Relaxed crystal structures

Sc4Cu2O (I4/mmm), relaxed in r2SCAN:
{"group": "I4/mmm", "cell": {"a": 4.297, "c": 13.042}, "sites": [["Sc", "4c", 0, 0.5, 0], ["Sc", "4e", 0, 0, 0.184], ["Cu", "4e", 0, 0, 0.3757], ["O", "2a", 0, 0, 0]]}

Zr2Ti2Cu2O (I4/mmm), relaxed in r2SCAN:
{"group": "I4/mmm", "cell": {"a": 4.027, "c": 13.374}, "sites": [["Ti", "4c", 0, 0.5, 0], ["Zr", "4e", 0, 0, 0.1783], ["Cu", "4e", 0, 0, 0.3784], ["O", "2a", 0, 0, 0]]}

Sc2Ti2Cu2O (I4/mmm), relaxed in r2SCAN:
{"group": "I4/mmm", "cell": {"a": 4.111, "c": 12.779}, "sites": [["Ti", "4c", 0, 0.5, 0], ["Sc", "4e", 0, 0, 0.1822], ["Cu", "4e", 0, 0, 0.3812], ["O", "2a", 0, 0, 0]]}

Y2Zr2Cu2O (I4/mmm), relaxed in r2SCAN:
{"group": "I4/mmm", "cell": {"a": 4.474, "c": 13.516}, "sites": [["Zr", "4c", 0, 0.5, 0], ["Y", "4e", 0, 0, 0.1877], ["Cu", "4e", 0, 0, 0.3871], ["O", "2a", 0, 0, 0]]}

Y2Hf2Cu2O (I4/mmm), relaxed in r2SCAN:
{"group": "I4/mmm", "cell": {"a": 4.427, "c": 13.528}, "sites": [["Hf", "4c", 0, 0.5, 0], ["Y", "4e", 0, 0, 0.1873], ["Cu", "4e", 0, 0, 0.3882], ["O", "2a", 0, 0, 0]]}

Lu2Zr2Cu2O (I4/mmm), relaxed in r2SCAN:
{"group": "I4/mmm", "cell": {"a": 4.427, "c": 13.318}, "sites": [["Zr", "4c", 0, 0.5, 0], ["Lu", "4e", 0, 0, 0.1875], ["Cu", "4e", 0, 0, 0.3839], ["O", "2a", 0, 0, 0]]}

La2Zr2Cu2O (I4/mmm), relaxed in r2SCAN:
{"group": "I4/mmm", "cell": {"a": 4.543, "c": 14.032}, "sites": [["Zr", "4c", 0, 0.5, 0], ["La", "4e", 0, 0, 0.1917], ["Cu", "4e", 0, 0, 0.3949], ["O", "2a", 0, 0, 0]]}

La2Zr2Cu2O (I4/mmm), relaxed in BEEF-vdW:
{"group": "I4/mmm", "cell": {"a": 4.563, "c": 14.261}, "sites": [["Zr", "4c", 0, 0.5, 0], ["La", "4e", 0, 0, 0.1883], ["Cu", "4e", 0, 0, 0.3923], ["O", "2a", 0, 0, 0]]}

Th2Ti2Cu2O (I4/mmm), relaxed in r2SCAN:
{"group": "I4/mmm", "cell": {"a": 4.059, "c": 15.516}, "sites": [["Ti", "4c", 0, 0.5, 0], ["Th", "4e", 0, 0, 0.1768], ["Cu", "4e", 0, 0, 0.3892], ["O", "2a", 0, 0, 0]]}

Th2Hf2Cu2O (I4/mmm), relaxed in r2SCAN:
{"group": "I4/mmm", "cell": {"a": 4.39, "c": 14.555}, "sites": [["Hf", "4c", 0, 0.5, 0], ["Th", "4e", 0, 0, 0.1838], ["Cu", "4e", 0, 0, 0.3909], ["O", "2a", 0, 0, 0]]}

Mg2Ti2Cu2O (I4/mmm), relaxed in r2SCAN:
{"group": "I4/mmm", "cell": {"a": 3.991, "c": 13.72}, "sites": [["Ti", "4c", 0, 0.5, 0], ["Mg", "4e", 0, 0, 0.1799], ["Cu", "4e", 0, 0, 0.3761], ["O", "2a", 0, 0, 0]]}

Y2Ti2Cu2O (I4/mmm), relaxed in r2SCAN:
{"group": "I4/mmm", "cell": {"a": 4.215, "c": 13.481}, "sites": [["Ti", "4c", 0, 0.5, 0], ["Y", "4e", 0, 0, 0.182], ["Cu", "4e", 0, 0, 0.3896], ["O", "2a", 0, 0, 0]]}
